Relaxed surfaces of GaVO4 (P-1)

Miller indices refer to the conventional cell with roughly a = 6.6 Å, b = 7.9 Å, c = 9.2 Å, alpha = 96.5°, beta = 106.9°, gamma = 101.5°. A slab's termination, or an adsorbate's site, needn't be the most stable one. Unless it was free, the lattice is the bulk crystal's, which may come from another functional.

A (2-10) slab (24 Ga, 96 O and 24 V atoms), relaxed in r2SCAN with the first 72 atoms held:
144
Lattice="9.2575 0 0 3.7381 15.5023 0 0 0 28.8312" pbc="T T F"
O 2.615 10.597 11.516
O 9.663 13.686 11.493
O 6.945 12.324 11.574
Ga 10.998 12.283 11.68
O 1.128 0.196 11.768
V 10.113 4.526 12.029
O 7.771 1.362 12.13
O 12.488 13.446 12.054
O 7.503 15.303 12.128
Ga 2.661 1.409 12.24
O 1.605 3.043 12.227
V 4.094 9.916 12.208
O 5.566 4.785 12.329
O 4.305 2.372 12.584
O 1.847 5.783 12.63
Ga 7.118 5.845 12.704
O 9.931 8.83 12.795
V 8.728 14.439 12.805
O 8.532 4.585 12.895
V 4.216 14.479 12.886
Ga 2.088 7.57 12.987
O 7.359 7.632 13.061
O 4.901 11.043 13.107
O 3.64 8.63 13.362
V 5.112 3.499 13.483
O 7.601 10.372 13.464
Ga 6.545 12.006 13.45
O 10.693 12.053 13.561
O 5.44 13.615 13.563
O 9.713 15.472 13.637
V 8.35 8.889 13.662
O 8.078 13.22 13.923
Ga 7.466 1.132 14.011
O 2.26 1.091 14.116
O 6.59 2.818 14.175
O 12.538 15.231 14.197
O 6.846 5.413 14.634
O 9.056 2.324 14.656
O 4.129 4.051 14.715
Ga 8.181 4.01 14.82
O 2.05 7.425 14.909
O 9.672 5.173 15.195
V 11.035 11.756 15.169
V 1.278 1.643 15.348
O 4.687 7.03 15.268
O 8.692 8.592 15.27
Ga 3.582 8.639 15.381
O 2.526 10.273 15.367
O 6.487 12.014 15.47
O 5.226 9.601 15.724
O 12.026 13.013 15.77
Ga 8.039 13.075 15.844
O 7.115 0.557 15.936
V 5.911 6.166 15.945
V 10.657 6.206 16.027
O 9.454 11.814 16.036
Ga 12.267 14.799 16.128
O 2.084 2.77 16.247
O 8.28 14.861 16.202
O 0.824 0.358 16.502
O 4.785 2.099 16.604
Ga 3.729 3.733 16.591
V 6.033 10.729 16.624
O 7.876 3.78 16.701
O 2.624 5.342 16.703
V 5.533 0.616 16.803
O 6.897 7.199 16.777
O 5.261 4.947 17.063
Ga 8.387 8.361 17.152
O 9.722 6.958 17.338
O 3.182 8.321 17.257
O 7.512 10.047 17.315
O 3.32 12.916 7.277
O 3.846 2.095 7.738
O 1.711 3.698 8.18
O 8.629 6.19 8.34
O 2.225 6.579 8.597
Ga 10.206 5.251 8.663
O 3.992 8.673 8.706
V 3.709 12.837 8.804
V 3.066 2.809 8.909
O 6.649 8.136 8.852
O 4.542 11.358 9.133
O 8.419 13.14 9.222
O 4.634 14.282 9.214
Ga 5.484 9.728 9.258
O 7.133 10.707 9.365
V 7.844 7.182 9.519
O 8.881 1.537 9.637
V 3.336 7.389 9.584
O 11.346 12.927 9.728
Ga 9.916 14.12 9.668
O 6.392 0.4 9.795
O 4.096 3.843 9.808
Ga 1.059 0.416 9.901
O 2.54 1.5 10.118
O 4.539 6.375 10.125
O 8.976 8.223 10.234
O 6.743 3.214 10.261
V 7.93 11.848 10.273
Ga 5.582 4.736 10.412
O 9.796 4.877 10.443
V 7.405 1.66 10.486
O 7.101 6.039 10.726
O 9.463 11.068 10.894
O 2.39 8.055 11.007
Ga 10.253 9.378 10.998
O 5.18 9.326 11.09
O 4.948 11.319 17.741
Ga 9.132 11.267 17.833
O 7.737 12.589 17.825
O 9.922 9.577 17.938
O 12.284 14.606 18.106
V 8.241 3.482 18.345
O 5.851 0.266 18.389
Ga 0.807 0.407 18.419
O 8.903 1.928 18.57
V 2.197 8.796 18.558
O 10.409 12.422 18.598
O 3.849 3.642 18.713
O 5.588 14.269 18.706
Ga 5.33 4.726 18.931
O 2.293 1.299 19.023
O 9.254 4.743 19.036
O 8.038 7.718 19.103
O 6.766 3.605 19.194
Ga 9.469 6.525 19.164
V 6.792 13.255 19.247
V 11.541 13.462 19.312
O 2.994 9.938 19.466
O 5.494 6.363 19.618
O 10.966 7.504 19.609
Ga 4.643 10.916 19.574
O 5.585 9.286 19.699
V 3.323 2.333 19.922
V 6.419 7.807 20.028
O 3.478 12.509 19.979
O 6.135 11.972 20.125
O 7.902 14.065 20.235
Ga 9.179 15.393 20.168
O 10.756 14.454 20.491
O 4.678 1.444 20.652
O 2.543 3.048 21.094
O 6.807 7.729 21.555

A (011) slab (12 Ga, 48 O and 12 V atoms), relaxed in r2SCAN with the first 36 atoms held:
72
Lattice="6.643 0 0 1.0701 12.8295 0 0 0 27.6758" pbc="T T F"
O 4.248 9.44 11.431
V 1.392 3.31 11.494
O 5.963 7.362 11.73
Ga 6.218 9.262 11.699
Ga 1.245 6.749 11.763
O 0.949 4.843 11.925
O 3.183 6.625 11.863
O 1.426 8.749 11.866
O 6.333 0.27 12.536
V 2.86 9.559 12.534
O 4.657 3.322 12.568
O 2.517 11.155 12.788
Ga 1.7 0.234 12.877
O 1.731 2.323 12.922
O 6.23 10.546 13.014
O 4.672 12.816 12.959
V 6.142 12.196 13.456
O 1.076 6.821 13.709
O 3.286 8.873 13.967
V 4.863 3.498 14.219
O 6.333 2.878 14.717
O 4.775 5.147 14.662
O 1.561 0.541 14.753
Ga 1.592 2.631 14.799
O 1.846 4.539 14.887
O 3.602 2.594 15.139
V 1.502 6.135 15.142
O 6.349 12.371 15.108
O 2.936 6.945 15.81
O 1.18 9.069 15.813
O 3.413 10.851 15.751
O 5.042 8.331 15.946
Ga 3.118 8.945 15.913
Ga 4.787 6.432 15.976
O 6.757 6.254 16.245
V 2.97 12.384 16.182
O 7.118 10.54 7.399
O 2.499 1.024 8.409
V 0.919 10.51 8.911
O 2.489 9.75 9.071
O 4.3 7.627 9.507
Ga 4.256 9.729 9.553
O 4.478 11.613 9.556
O 7.521 12.108 9.569
V 3.048 0.423 9.758
O 6.215 9.593 9.823
O 4.569 1.365 10.284
O 4.949 5.052 10.285
O 2.744 3.398 10.516
Ga 6.383 0.728 10.646
O 6.617 2.678 10.626
Ga 4.674 3.234 10.718
V 4.547 6.631 10.806
O 1.71 0.623 10.975
O 1.582 2.241 16.701
V 6.458 9.063 16.87
O 3.318 0.186 17.049
Ga 3.552 2.136 17.029
Ga 6.331 12.459 16.957
O 1.619 12.296 17.16
O 5.366 1.499 17.392
O 6.056 10.642 17.391
V 0.244 2.441 17.918
O 4.79 6.101 17.852
O 3.485 3.586 18.107
O 6.528 4.081 18.12
Ga 6.749 5.965 18.122
O 6.705 8.067 18.169
O 1.873 5.944 18.605
V 3.443 5.184 18.765
O 0.793 1.84 19.267
O 3.887 5.153 20.277

A (-111) slab (18 Ga, 72 O and 18 V atoms), relaxed in r2SCAN:
108
Lattice="9.2863 0 0 0.8207 9.6991 0 0 0 30.5279" pbc="T T F"
O 3.967 1.942 7.153
O 6.699 3.852 7.175
O 1.804 7.166 7.374
O 2.039 0.012 7.547
V 2.948 1.403 8.214
V 2.081 8.358 8.363
O 8.19 2.176 8.636
O 1.874 2.665 8.679
V 6.747 3.998 8.733
O 5.896 5.563 9.01
O 9.894 8.888 9.109
O 5.729 2.84 9.531
Ga 0.29 3.057 9.502
O 8.44 4.587 9.494
Ga 8.112 0.66 9.582
O 3.371 7.836 9.569
O 3.837 0.712 9.682
Ga 4.659 6.474 9.838
O 6.601 0.173 10.576
O 8.059 7.15 10.7
Ga 5.125 1.737 10.839
O 9.252 1.52 10.889
O 1.127 4.159 10.926
O 3.633 5.441 10.942
Ga 4.058 9.139 10.909
O 5.417 7.756 11.015
Ga 8.951 5.488 11.059
O 3.511 2.774 11.294
V 7.088 8.299 11.387
V 2.753 4.186 11.597
O 2.59 9.379 11.964
O 4.483 0.391 12.169
O 6.115 2.593 12.312
O 0.833 6.402 12.318
V 0.583 0.861 12.391
O 7.857 4.721 12.352
O 7.319 8.239 13.029
O 1.237 2.187 13.18
V 6.738 3.839 13.223
O 8.641 0.163 13.296
O 2.823 4.446 13.351
O 5.511 4.912 13.711
V 4.438 0.537 13.947
V 1.098 6.351 13.98
O 3.578 1.866 14.43
O 2.757 6.829 14.479
O 6.08 0.724 14.602
Ga 2.123 3.119 14.572
O 0.658 4.779 14.629
Ga 4.017 5.411 14.628
O 4.56 8.893 14.596
Ga 8.277 8.988 14.565
O 7.553 3.174 14.687
O 9.444 7.48 14.738
O 3.333 4.129 15.841
O 2.262 9.522 15.79
Ga 6.869 1.891 15.9
O 0.941 2.524 15.899
O 4.806 6.578 15.926
O 7.146 8.109 15.932
O 8.129 0.473 16.049
Ga 8.762 4.183 15.956
Ga 3.429 8.014 15.963
O 7.308 5.437 16.098
V 0.501 0.952 16.548
V 6.447 6.765 16.581
O 5.375 2.39 16.817
O 8.062 2.856 17.177
O 2.245 7.139 17.232
V 4.148 3.463 17.305
O 9.648 5.116 17.348
O 4.387 8.762 17.498
V 1.016 6.442 18.137
O 0.766 0.9 18.21
O 3.028 2.582 18.176
O 4.77 4.71 18.216
O 6.403 6.911 18.359
O 9.116 7.623 18.564
V 8.132 3.116 18.931
V 4.618 8.702 19.141
O 7.375 4.528 19.234
Ga 1.935 1.814 19.469
O 6.289 9.245 19.513
O 7.252 1.862 19.586
O 0.472 3.143 19.602
O 1.633 5.782 19.639
Ga 7.648 7.863 19.618
Ga 5.761 5.565 19.689
O 2.826 0.152 19.828
O 4.285 7.129 19.952
Ga 6.227 0.828 20.69
O 7.049 6.591 20.846
Ga 2.773 6.642 20.946
O 2.446 2.715 21.034
Ga 1.309 4.245 21.026
O 5.156 4.462 20.997
O 8.335 9.166 20.959
O 1.812 8.113 21.419
O 4.99 1.74 21.518
V 4.138 3.304 21.795
O 9.011 4.638 21.848
O 2.696 5.126 21.892
V 9.625 8.644 22.165
V 7.938 5.9 22.314
O 8.847 7.29 22.981
O 9.081 0.136 23.154
O 4.186 3.451 23.353
O 6.918 5.361 23.375

A (-111) slab (24 Ga, 96 O and 24 V atoms), relaxed in r2SCAN:
144
Lattice="9.2863 0 0 0.8207 9.6991 0 0 0 35.5318" pbc="T T F"
O 3.972 1.99 7.15
O 6.72 3.885 7.174
O 1.836 7.2 7.337
O 2.049 0.052 7.535
V 2.953 1.443 8.207
V 2.093 8.387 8.336
O 8.198 2.191 8.614
O 1.876 2.7 8.677
V 6.741 4.028 8.733
O 5.875 5.583 9
O 9.893 8.899 9.072
Ga 8.114 0.671 9.55
O 5.732 2.856 9.519
Ga 0.285 3.072 9.498
O 8.421 4.591 9.525
O 3.371 7.864 9.557
O 3.841 0.745 9.672
Ga 4.642 6.493 9.839
O 6.61 0.176 10.552
O 8.07 7.146 10.701
Ga 5.132 1.764 10.836
O 9.25 1.527 10.87
O 1.126 4.167 10.931
Ga 4.065 9.165 10.892
O 3.621 5.478 10.963
O 5.421 7.779 10.997
Ga 8.944 5.482 11.094
O 3.523 2.808 11.294
V 7.096 8.308 11.365
V 2.751 4.209 11.608
O 2.601 9.411 11.956
O 4.489 0.42 12.15
O 6.149 2.59 12.305
O 0.841 6.387 12.346
V 0.578 0.877 12.373
O 7.865 4.731 12.412
O 7.32 8.259 13.008
O 1.201 2.211 13.173
O 8.638 0.174 13.279
V 6.749 3.816 13.26
O 2.815 4.439 13.365
O 5.493 4.854 13.746
V 4.422 0.539 13.927
V 1.103 6.344 14.009
O 3.519 1.834 14.426
O 2.768 6.803 14.509
O 4.566 8.858 14.526
Ga 8.277 9.012 14.53
O 6.054 0.738 14.597
Ga 2.078 3.12 14.578
O 7.531 3.135 14.736
O 0.666 4.774 14.676
Ga 4.006 5.364 14.671
O 9.461 7.501 14.736
O 2.257 9.492 15.763
O 0.868 2.522 15.911
O 3.294 4.068 15.865
O 4.84 6.548 15.928
Ga 3.486 8.024 15.934
O 7.159 8.118 15.872
Ga 6.794 1.882 15.955
Ga 8.792 4.121 16.015
O 7.404 5.45 15.996
O 8.096 0.478 16.053
V 0.478 0.909 16.52
V 6.512 6.745 16.499
O 5.242 2.228 16.871
O 2.327 7.111 17.235
O 7.919 2.898 17.258
V 4.057 3.367 17.348
O 9.715 5.09 17.405
O 4.509 8.873 17.361
O 4.799 4.647 18.126
O 0.718 0.863 18.171
V 1.171 6.37 18.183
O 2.9 2.626 18.297
O 6.595 6.839 18.274
O 9.272 7.508 18.661
V 8.002 2.992 19.033
V 4.749 8.828 19.012
O 7.11 4.287 19.536
Ga 5.722 5.616 19.517
O 6.418 9.258 19.479
Ga 1.742 1.713 19.598
O 0.387 3.189 19.604
O 4.36 7.215 19.621
Ga 7.72 7.854 19.576
O 7.355 1.619 19.66
O 1.934 5.669 19.667
O 2.971 0.244 19.769
O 5.052 2.235 20.796
O 6.983 6.601 20.796
Ga 1.222 4.373 20.861
O 4.561 4.963 20.856
O 8.46 8.999 20.934
Ga 6.236 0.725 21.002
O 0.662 0.879 21.005
O 2.46 2.934 21.023
Ga 3.149 6.617 20.954
O 1.709 7.903 21.106
V 4.125 3.393 21.523
V 0.805 9.198 21.605
O 9.02 4.883 21.785
O 2.412 5.298 22.166
V 7.765 5.92 22.272
O 5.876 9.562 22.253
O 4.026 7.526 22.358
O 7.194 1.477 22.523
O 6.649 5.006 23.12
O 4.387 3.349 23.185
O 8.364 7.147 23.226
V 4.649 8.859 23.158
O 10.025 9.317 23.382
O 2.626 0.326 23.575
V 2.477 5.528 23.924
V 7.417 1.429 24.167
O 1.704 6.929 24.238
Ga 5.57 4.255 24.437
O 9.093 1.958 24.534
Ga 1.163 0.571 24.64
O 1.607 4.259 24.569
O 4.101 5.57 24.601
Ga 9.382 7.973 24.696
O 5.264 8.21 24.662
O 6.444 2.59 24.831
O 7.904 9.56 24.98
Ga 0.585 3.244 25.693
O 1.387 8.992 25.86
O 1.857 1.872 25.975
O 6.093 5.145 26.007
Ga 4.942 6.664 26.034
O 8.782 6.881 26.012
Ga 6.4 9.066 25.982
O 4.62 0.837 26.46
O 8.639 4.154 26.532
V 7.773 5.708 26.799
O 3.351 7.037 26.855
O 6.316 7.546 26.917
V 3.135 1.35 27.196
V 2.274 8.294 27.325
O 3.178 9.685 27.996
O 3.392 2.537 28.195
O 7.794 5.851 28.358
O 1.255 7.746 28.382

A (101) slab (18 Ga, 72 O and 18 V atoms), relaxed in r2SCAN:
108
Lattice="7.9357 0 0 0.2398 12.8397 0 0 0 28.0084" pbc="T T F"
O 7.666 9.741 7.383
O 5.247 11.381 7.567
O 2.929 4.298 8.031
Ga 1.08 8.888 8.121
O 5.723 4.185 8.201
O 0.471 2.478 8.264
O 2.756 9.507 8.263
V 6.312 10.278 8.398
O 2.854 1.021 8.455
Ga 4.399 12.612 8.598
O 0.886 7.224 8.715
Ga 7.227 3.69 8.948
V 4.169 4.743 8.928
O 4.217 6.481 9.037
O 5.441 8.957 8.957
O 5.61 0.767 9.149
V 1.441 1.521 9.298
O 0.594 0.152 9.733
O 6.957 10.986 9.75
V 3.004 10.008 9.912
O 3.797 11.493 9.972
O 0.29 4.833 10.085
Ga 5.06 7.545 10.226
V 0.44 6.597 10.263
O 1.429 10.19 10.45
O 3.983 4.145 10.545
O 6.845 2.711 10.565
O 6.888 7.302 10.631
V 5.855 1.273 10.725
O 1.642 2.44 10.81
O 3.714 8.775 10.954
Ga 0.32 11.663 11.059
O 4.382 1.624 11.352
O 1.583 7 11.406
O 6.567 0.006 11.718
Ga 3.149 3.085 11.815
Ga 0.124 3.566 11.782
O 4.523 6.604 11.91
O 1.709 12.375 12.225
O 6.733 4.86 12.275
Ga 3.035 7.767 12.534
O 7.455 10.587 12.583
O 1.635 4.24 12.678
V 5.277 5.349 12.91
O 4.388 12.11 12.953
O 7.583 2.318 13.144
O 4.208 3.95 13.219
O 1.796 9.138 13.175
Ga 6.182 11.854 13.277
V 2.883 12.821 13.333
O 2.871 1.766 13.433
O 4.404 8.651 13.613
V 0.309 9.516 13.785
O 2.63 6.511 13.952
O 7.386 8.115 14.056
V 1.772 5.11 14.223
O 5.613 5.974 14.395
O 6.906 0.02 14.575
V 7.133 1.805 14.675
Ga 3.834 2.772 14.732
O 0.285 5.488 14.833
O 5.808 10.676 14.789
O 2.434 12.308 14.864
O 5.628 2.516 15.055
V 4.74 9.277 15.099
O 0.446 10.386 15.33
O 2.561 4.039 15.426
Ga 6.981 6.859 15.474
O 3.283 9.765 15.733
O 0.372 2.251 15.783
O 5.494 8.021 16.099
Ga 1.956 11.059 16.226
Ga 6.867 11.541 16.194
O 3.21 1.78 16.291
O 0.498 7.625 16.603
O 5.394 0.162 16.656
Ga 1.76 2.963 16.949
O 6.303 5.85 17.055
O 0.439 12.186 17.198
V 3.922 0.513 17.283
O 3.128 7.324 17.377
O 3.171 11.915 17.444
O 6.034 10.481 17.464
O 0.652 4.436 17.559
V 1.641 8.029 17.745
Ga 4.957 7.081 17.782
O 1.79 9.793 17.923
O 6.219 3.133 18.036
V 7.013 4.618 18.096
O 1.247 1.634 18.276
O 3.059 3.64 18.258
V 0.4 0.265 18.711
O 4.166 1.019 18.86
O 5.8 8.145 18.972
O 4.576 5.669 19.051
V 5.848 9.883 19.081
Ga 2.789 10.936 19.061
O 1.195 7.402 19.294
Ga 5.618 2.014 19.41
O 6.923 0.765 19.553
V 3.704 4.348 19.61
O 7.26 5.119 19.745
O 1.609 12.148 19.745
O 4.294 10.441 19.808
Ga 1.001 5.738 19.887
O 7.087 10.328 19.978
O 4.769 3.245 20.441
O 2.35 4.885 20.625

A (100) slab (12 Ga, 48 O and 12 V atoms), relaxed in r2SCAN with the first 33 atoms held:
72
Lattice="7.9357 0 0 -1.0751 9.1949 0 0 0 28.094" pbc="T T F"
Ga 0.134 2.842 11.608
O 6.599 4.213 11.557
O 1.338 1.327 11.676
O -0.434 6.951 11.69
O 1.495 4.064 12.271
O 2.893 6.574 12.272
O 3.582 0.32 12.871
O 4.178 4.134 12.993
V 2.68 4.957 13.044
Ga 3.801 8.104 12.95
V -0.839 7.248 13.284
O 5.598 8.071 13.334
Ga 5.976 4.101 13.378
O 7.27 2.69 13.457
O 6.883 5.631 14.055
O 0.346 8.141 14.057
O 2.275 5.254 14.637
Ga 2.782 0.168 14.72
O 1.578 1.683 14.652
O 3.177 7.992 14.771
V 0.101 2.322 15.027
O 4.164 1.442 15.258
O 5.637 3.788 15.32
O 7.161 1.231 15.937
O 0.277 3.832 15.933
O 5.306 6.594 15.93
Ga 6.686 5.255 16.05
V 4.541 2.719 16.223
V 3.921 7.424 16.282
Ga 1.776 4.888 16.455
O 3.156 3.549 16.574
O 0.25 6.312 16.571
O 1.3 8.913 16.567
O 0.722 4.417 7.413
O 3.016 3.371 8.277
O 5.386 0.828 8.663
V 1.562 4.267 8.735
Ga 4.38 2.382 8.903
O 5.769 3.571 8.939
O 6.982 5.938 9.2
O 1.7 6.082 9.469
O 6.71 8.619 9.475
O 0.638 3.368 9.852
Ga 0.11 7.288 9.904
V 6.371 0.231 9.961
V 5.969 4.859 9.989
O 4.449 5.581 10.197
O 1.566 8.455 10.326
Ga 3.087 6.862 10.384
O 3.716 1.909 10.586
O 4.196 8.321 10.914
O 6.745 1.481 10.974
V 2.812 0.712 11.315
O 2.881 6.295 17.121
O 4.321 8.65 17.345
V 0.439 7.821 17.525
Ga 6.799 0.735 17.691
O 5.175 1.991 17.757
O 5.936 4.868 17.79
O 6.892 8.473 17.937
O 1.54 4.527 18.46
O -0.166 1.972 18.663
Ga 2.452 6.085 19.001
O 1.285 7.476 18.988
O 2.625 2.007 19.315
Ga 4.288 2.537 19.276
V 1.104 2.944 19.32
V 5.592 5.18 19.46
O 4.055 6.057 19.743
O 5.309 3.576 20.237
O 6.801 5.928 20.154
O 0.773 3.333 20.806

A (11-2) slab (18 Ga, 72 O and 18 V atoms), relaxed in r2SCAN with the first 46 atoms held:
108
Lattice="10.9448 0 0 -2.5452 11.0225 0 0 0 26.9566" pbc="T T F"
O 6.693 1.753 11.199
V 7.845 7.528 11.195
O 10.412 0.369 11.253
O 1.945 1.838 11.442
Ga 2.847 8.501 11.354
O 1.007 8.744 11.779
Ga 0.105 2.081 11.867
V 6.051 3.054 12.026
O 7.203 8.829 12.021
O 3.485 10.213 11.968
O 7.964 6.225 12.205
O 0.121 6.345 12.403
O 3.953 7.47 12.398
Ga 2.725 3.371 12.536
O 4.468 2.61 12.677
O 0.826 3.679 12.823
O -1.338 9.845 13.021
Ga 7.746 10.415 13.007
O 8.458 0.065 13.078
V 0.281 9.49 13.253
O 7.087 3.598 13.375
O 3.259 5 13.399
V 4.344 10.74 13.431
V 0.083 5.133 13.525
O -0.114 1.252 13.581
O 1.168 10.873 13.557
V 4.147 6.383 13.704
O 9.46 4.785 13.879
Ga 7.626 5.458 13.95
O 5.766 6.028 13.935
O 6.147 1.172 14.134
O 2.505 2.24 14.28
Ga 4.248 1.479 14.421
O 0.475 8.403 14.558
O 4.307 9.527 14.553
O 7.408 9.648 14.752
V 0.921 1.796 14.931
O 8.169 7.044 14.935
O 0.943 5.66 14.989
Ga 6.868 2.77 15.09
O 3.421 7.129 15.178
O 5.028 3.013 15.515
Ga 1.581 7.372 15.603
O 7.506 4.481 15.704
O 0.279 3.097 15.757
V 7.527 8.345 15.762
O 2.03 9.432 7.073
O 2.735 7.021 7.899
O -0.791 3.735 8.017
V 2.078 8.465 8.328
Ga 0.783 2.93 8.442
O 1.758 4.539 8.526
O 2.33 1.968 8.601
O 10.587 1.294 8.738
O 4.522 5.377 8.93
O 0.299 8.181 8.909
O 8.013 9.654 9.001
O 7.761 4.445 9.21
Ga -1.191 9.172 9.287
V 9.448 4.254 9.501
V 2.877 5.377 9.503
O 8.087 0.047 9.583
V 9.815 0.09 9.597
Ga 6.214 5.379 9.588
O 3.096 9.353 9.668
O -0.73 5.678 9.881
O 6.813 7.073 9.891
O -0.367 10.672 9.915
O 4.536 0.973 9.992
V 2.856 1.154 10.008
Ga 6.275 0.076 10.251
O 2.128 6.826 10.416
O 9.995 3.107 10.707
Ga 0.263 7.131 10.652
O -1.463 8.038 10.732
O 2.954 4.325 10.819
O 5.828 4.423 11.139
O 1.144 0.427 15.818
O 4.018 0.526 16.138
O 7.923 1.743 16.25
O 5.89 7.835 16.225
Ga 4.165 8.742 16.305
O 2.299 9.047 16.54
Ga 0.698 4.775 16.706
V 4.116 3.697 16.949
O 2.437 3.877 16.964
O 4.794 5.201 17.041
O 8.56 8.8 17.066
O 5.158 10.195 17.076
O 1.331 6.52 17.288
V 8.103 4.76 17.36
O 9.831 4.803 17.374
Ga -1.786 10.494 17.369
V 8.47 0.596 17.455
V 1.55 10.496 17.454
O 10.157 0.405 17.747
Ga 5.618 6.701 17.669
O 7.359 6.219 17.956
O 4.129 7.692 18.048
O -0.095 10.496 18.027
O 7.33 3.556 18.219
O 5.215 0.312 18.43
O 4.643 2.883 18.355
Ga 6.189 1.921 18.515
V 2.35 7.408 18.628
O 7.764 1.116 18.939
O 1.693 8.852 19.058
O 2.397 6.441 19.884

A (1-10) slab (12 Ga, 48 O and 12 V atoms), relaxed in r2SCAN with the first 29 atoms held:
72
Lattice="9.2863 0 0 -2.8078 8.8214 0 0 0 27.6101" pbc="T T F"
V 6.893 7.034 11.753
O 3.843 0.69 11.867
O 5.832 3.077 11.999
O 5.732 5.878 12.094
O 1.243 1.58 12.399
O 0.917 4.243 12.595
Ga 4.592 4.407 12.662
O 3.33 8.358 12.782
V 1.544 5.728 12.921
V 2.905 1.426 13.012
O -1.688 7.617 13.151
Ga -0.143 2.747 13.271
O 3.532 2.911 13.338
O 3.206 5.574 13.534
O 8.003 1.276 13.839
O 7.903 4.077 13.934
O 0.607 6.464 14.066
V 6.842 0.12 14.18
O 2.962 0.463 14.505
O 5.285 4.567 14.552
Ga -0.754 7.595 14.828
O 0.896 2.657 14.913
O 4.755 7.511 15.011
O 5.625 0.773 15.188
V 6.958 4.623 15.175
Ga 3.996 5.786 15.279
O -1.936 6.3 15.58
O 0.727 0.02 15.855
Ga 4.081 0.535 16.156
O 2.358 0.06 7.237
O 4.094 1.993 8.108
O 4.116 5.08 8.243
V 2.913 0.754 8.54
Ga 4.828 3.497 8.629
O 1.491 5.376 9.198
O 6.468 3.544 9.344
O 1.579 1.437 9.433
O 0.917 8.295 9.515
V 3.17 5.569 9.63
Ga 0.38 6.581 9.975
O 3.475 7.166 9.999
O 6.221 1.024 10.319
O -1.251 6.313 10.635
V 6.754 2.55 10.74
Ga 0.429 1.202 10.773
O 3.646 4.501 10.893
O 6.187 8.374 10.924
Ga 2.433 8.425 11.054
O 8.452 2.498 11.272
O 1.449 6.779 11.535
V 1.171 1.726 16.288
O 2.487 5.639 16.305
O 7.121 3.501 16.387
O 0.487 7.615 16.464
Ga 5.973 7.558 16.469
O 2.8 1.737 16.779
O 5.16 5.879 16.957
V 1.174 6.16 17.245
O 0.04 4.973 17.342
O 0.25 2.322 17.564
O 5.24 0.491 17.7
O 5.08 8.49 17.801
Ga 8.12 3.503 17.977
O 4.783 3.483 18.217
V 5.398 4.908 18.498
V 6.667 0.586 18.594
O 7.083 4.808 18.831
O 7.257 2.115 18.931
O 1.712 6.478 18.855
Ga 3.266 6.856 19.655
O 4.525 5.667 19.854
O 3.529 8.551 20.103

A (2-11) slab (24 Ga, 96 O and 24 V atoms), relaxed in r2SCAN with the first 62 atoms held:
144
Lattice="11.4723 0 0 4.4196 14.3022 0 0 0 27.0938" pbc="T T F"
O 7.646 0.58 11.413
V 2.588 1.427 11.432
O 3.264 5.117 11.441
Ga 11.28 8.101 11.473
Ga 6.777 12.409 11.573
O 10.36 1.225 11.717
V 11.087 4.939 11.788
V 3 9.029 11.813
O 10.232 9.584 11.757
O 6.151 3.091 11.904
O 5.998 5.884 11.956
O 8.571 11.798 12.016
O 13.049 7.977 12.165
O 11.418 12.14 12.182
O 4.425 8.32 12.331
O 2.425 2.724 12.443
O 6.997 14.233 12.391
V 9.995 11.089 12.534
V 8.961 0.876 12.559
O 9.689 4.59 12.63
O 14.236 10.534 12.59
Ga 6.218 7.709 12.774
O 5.312 0.698 12.906
V 5.988 4.388 12.915
O 12.402 5.235 12.934
Ga 13.188 12.016 12.874
O 8.065 7.165 13.109
Ga 2.673 4.496 13.159
O 10.827 7.339 13.261
O 6.712 9.426 13.52
O 6.178 12.107 13.479
O 8.591 2.126 13.574
O 13.545 13.748 13.615
O 4.476 4.213 13.832
Ga 12.63 7.056 13.935
O 7.237 4.387 13.985
O 2.901 6.317 14.16
V 9.314 7.164 14.179
O 9.991 10.854 14.188
Ga 6.534 13.838 14.22
Ga 9.085 3.843 14.32
O 1.066 1.018 14.504
O 5.614 6.962 14.464
V 6.342 10.676 14.535
V 5.307 0.463 14.56
O 12.878 8.828 14.651
O 12.725 11.621 14.703
O 10.878 3.232 14.763
O 2.253 3.575 14.929
O 8.304 13.714 14.912
O 9.304 5.668 15.138
O 11.151 14.056 15.077
O 9.152 8.461 15.19
O 5.071 1.968 15.337
V 0.83 2.523 15.281
V 4.215 6.613 15.306
O 4.943 10.327 15.377
Ga 12.945 13.445 15.52
Ga 4.023 3.451 15.621
O 12.038 6.435 15.653
V 12.715 10.125 15.662
O 7.656 10.972 15.681
O 7.741 3.45 7.352
O 10.788 9.848 7.38
O 13.598 9.871 7.743
O 9.117 12.369 7.807
Ga 9.343 10.626 8.03
O 4.159 0.761 8.051
O 5.393 9.415 8.535
V 12.084 10.002 8.561
Ga 3.701 10.101 8.634
O 3.5 3.814 8.773
O 3.837 11.914 8.804
Ga 4.511 2.392 8.893
V 7.78 3.355 8.93
O 8.132 9.653 8.858
V 8.817 13.639 8.947
O 2.01 6.114 9.236
O 10.71 0.286 9.269
O 4.721 6.33 9.311
O 11.801 11.556 9.263
O 6.309 2.287 9.387
O 9.256 2.638 9.452
O 7.506 4.958 9.601
V 3.307 5.342 9.729
O 11.818 8.875 9.747
V 6.64 9.443 9.71
O 7.519 13.186 9.891
V 15.176 13.091 10.027
O 10.245 13.825 9.991
Ga 10.906 2.027 10.102
Ga 6.293 6.158 10.129
O 3.103 9.349 10.188
O 1.371 1.478 10.314
Ga 11.825 12.977 10.505
O 4.147 1.56 10.594
O 11.474 3.693 10.713
O 6.725 7.97 10.658
O 6.393 10.672 10.782
O 10.857 6.384 10.877
O 13.644 12.797 10.994
O 4.979 12.936 11.084
Ga 5.965 1.381 11.161
Ga 9.338 10.171 15.932
O 14.743 12.918 16.009
O 6.078 13.058 16.1
O 4.446 5.168 16.216
O 8.91 0.88 16.312
O 8.578 3.582 16.436
O 3.829 7.859 16.381
O 11.156 9.992 16.5
Ga 7.898 12.878 16.589
O 13.932 10.074 16.78
O 0.728 2.203 16.906
Ga 9.009 5.394 16.964
Ga 4.397 9.525 16.992
O 9.477 12.029 17.102
V 4.546 12.763 17.067
O 12.203 12.668 17.203
O 3.485 2.677 17.346
V 8.663 2.109 17.384
V 11.996 6.21 17.365
O 7.797 6.594 17.493
O 6.046 8.915 17.642
O 8.993 9.265 17.707
O 10.582 5.222 17.783
O 4.593 11.266 17.825
O 7.921 14.299 17.831
O 1.82 5.438 17.858
V 10.906 12.215 18.147
O 7.17 1.899 18.236
V 7.522 8.197 18.164
Ga 10.792 9.16 18.2
O 11.802 7.738 18.321
O 4.413 13.94 18.29
Ga 11.602 1.451 18.46
V 3.219 1.55 18.533
O 9.91 2.137 18.559
O 11.144 10.791 19.043
Ga 5.959 0.926 19.064
O 10.605 13.485 19.287
O 1.704 1.681 19.35
O 4.515 1.704 19.714
O 7.562 8.102 19.741
